Relaxed surfaces of Y3Ag4Al4 (Immm)

Miller indices refer to the conventional cell with roughly a = 14.6 Å, b = 7.2 Å, c = 4.4 Å. A slab's termination, or an adsorbate's site, needn't be the most stable one. Unless it was free, the lattice is the bulk crystal's, which may come from another functional.

A (121) slab (16 Ag, 16 Al and 12 Y atoms), relaxed in r2SCAN:
44
Lattice="8.3293 0 0 -2.863 10.0042 0 0 0 25.0913" pbc="T T F"
Ag -0.723 3.9 7.914
Al 4.402 7.762 8.075
Al 0.052 6.321 8.151
Y 6.613 0.7 8.274
Ag 1.916 8.122 8.389
Ag 3.584 1.685 8.494
Al 1.059 2.223 8.601
Y 2.829 5.001 8.637
Y -1.299 9.137 8.748
Al 5.398 3.367 9.191
Ag 6.006 6.106 9.154
Al 1.275 9.802 10.339
Ag 0.509 7.182 10.612
Al 0.106 0.955 10.753
Y -0.393 4.032 10.901
Ag 5.947 1.528 11.209
Y 3.853 8.26 11.225
Ag 4.792 4.849 11.331
Y 2.765 2.449 11.351
Al 2.267 5.543 11.573
Al -1.77 6.752 11.8
Ag -0.93 9.423 11.878
Ag 4.433 0.329 13.213
Al 5.273 3 13.291
Al 1.236 4.209 13.518
Y 0.738 7.303 13.74
Ag -1.289 4.903 13.76
Y -0.35 1.492 13.866
Ag 5.886 8.224 13.882
Y 3.896 5.72 14.19
Al 3.396 8.797 14.339
Ag 2.994 2.57 14.48
Al -0.635 9.954 14.752
Ag 5.826 3.646 15.938
Al 6.434 6.385 15.9
Y 4.802 0.615 16.344
Y 0.674 4.751 16.455
Al 2.444 7.529 16.49
Ag -0.081 8.067 16.597
Ag 1.587 1.63 16.703
Y 5.219 9.052 16.817
Al 3.451 3.431 16.941
Al 7.43 1.99 17.017
Ag 4.226 5.852 17.178

A (411) slab (16 Ag, 16 Al and 12 Y atoms), relaxed in r2SCAN with the first 20 atoms held:
44
Lattice="8.4623 0 0 0.3661 10.3993 0 0 0 25.0853" pbc="T T F"
Al 8.492 1.857 10.772
Al 7.679 6.272 10.94
Y 5.38 1.362 11.244
Y 2.299 3.95 11.231
Ag 5.336 4.961 11.235
Ag 5.791 8.163 11.253
Y 0.366 9.174 11.257
Al 3.448 6.852 11.548
Al 2.269 0.867 11.716
Ag 7.724 3.905 12.242
Ag 1.104 6.494 12.844
Al 6.559 9.532 13.369
Al 5.38 3.547 13.537
Y 8.462 1.225 13.828
Ag 3.037 2.236 13.832
Ag 3.493 5.438 13.85
Y 3.448 9.037 13.841
Y 6.53 6.449 13.854
Al 1.149 4.127 14.145
Al 0.337 8.542 14.313
Al 2.191 4.485 8.17
Ag 5.638 1.638 8.293
Al 1.732 8.823 8.408
Y 4.48 6.726 8.647
Ag 7.924 0.216 8.667
Y 2.433 1.409 8.69
Ag 7.526 7.792 8.726
Al 5.647 9.547 8.784
Y 7.673 4.06 8.889
Al 4.513 3.754 9.019
Ag 1.477 6.545 9.593
Ag 3.47 9.243 10.354
Ag 5.358 1.156 14.731
Ag 7.351 3.854 15.492
Al 4.315 6.645 16.066
Y 1.155 6.339 16.196
Al 3.182 0.852 16.302
Ag 1.302 2.607 16.359
Y 4.349 3.673 16.438
Y 6.396 8.991 16.395
Ag 0.904 10.184 16.418
Al 7.096 1.576 16.677
Ag 3.191 8.762 16.793
Al 6.638 5.914 16.915

A (011) slab (24 Ag, 24 Al and 18 Y atoms), relaxed in r2SCAN:
66
Lattice="8.4623 0 0 0 14.3492 0 0 0 26.592" pbc="T T F"
Y 8.24 1.831 7.926
Y 8.24 12.518 7.926
Al 2.173 0 8.578
Ag 3.255 2.362 8.577
Ag 3.255 11.987 8.577
Ag 7.592 4.79 8.711
Ag 7.592 9.56 8.711
Al 6.815 7.175 9.096
Al 5.58 3.164 9.383
Al 5.58 11.186 9.383
Al 1.341 3.949 9.472
Al 1.341 10.401 9.472
Y 5.356 0 9.603
Y 1.357 7.175 9.86
Al 0.061 0 10.258
Al 4.441 7.175 10.314
Ag 3.592 4.703 10.579
Ag 3.592 9.646 10.579
Ag 7.837 2.467 10.835
Ag 7.837 11.882 10.835
Y 2.351 1.749 11.404
Y 2.351 12.6 11.404
Y 6.532 5.348 11.504
Y 6.532 9.001 11.504
Ag 5.336 2.469 12.066
Ag 5.336 11.88 12.066
Ag 1.129 4.666 12.154
Ag 1.129 9.683 12.154
Al 4.611 0 12.602
Al 0.316 7.175 12.658
Al 3.522 4.043 13.182
Al 3.522 10.307 13.182
Y 7.72 0 13.316
Y 3.407 7.175 13.276
Al 7.605 3.132 13.41
Al 7.605 11.217 13.41
Al 2.348 0 13.934
Al 6.516 7.175 13.99
Ag 1.536 2.509 14.438
Ag 1.536 11.841 14.438
Ag 5.791 4.706 14.526
Ag 5.791 9.644 14.526
Y 4.595 1.827 15.088
Y 4.595 12.522 15.088
Y 0.313 5.426 15.188
Y 0.313 8.924 15.188
Ag 3.29 4.707 15.757
Ag 3.29 9.642 15.757
Ag 7.535 2.472 16.014
Ag 7.535 11.877 16.014
Al 6.686 0 16.278
Al 2.604 7.175 16.334
Y 1.308 0 16.732
Y 5.771 7.175 16.989
Al 1.324 3.226 17.12
Al 1.324 11.123 17.12
Al 5.547 4.011 17.209
Al 5.547 10.338 17.209
Al 4.312 0 17.496
Ag 3.535 2.385 17.881
Ag 3.535 11.964 17.881
Ag 7.872 4.812 18.015
Al 0.492 7.175 18.014
Ag 7.872 9.537 18.015
Y 2.887 5.344 18.666
Y 2.887 9.005 18.666
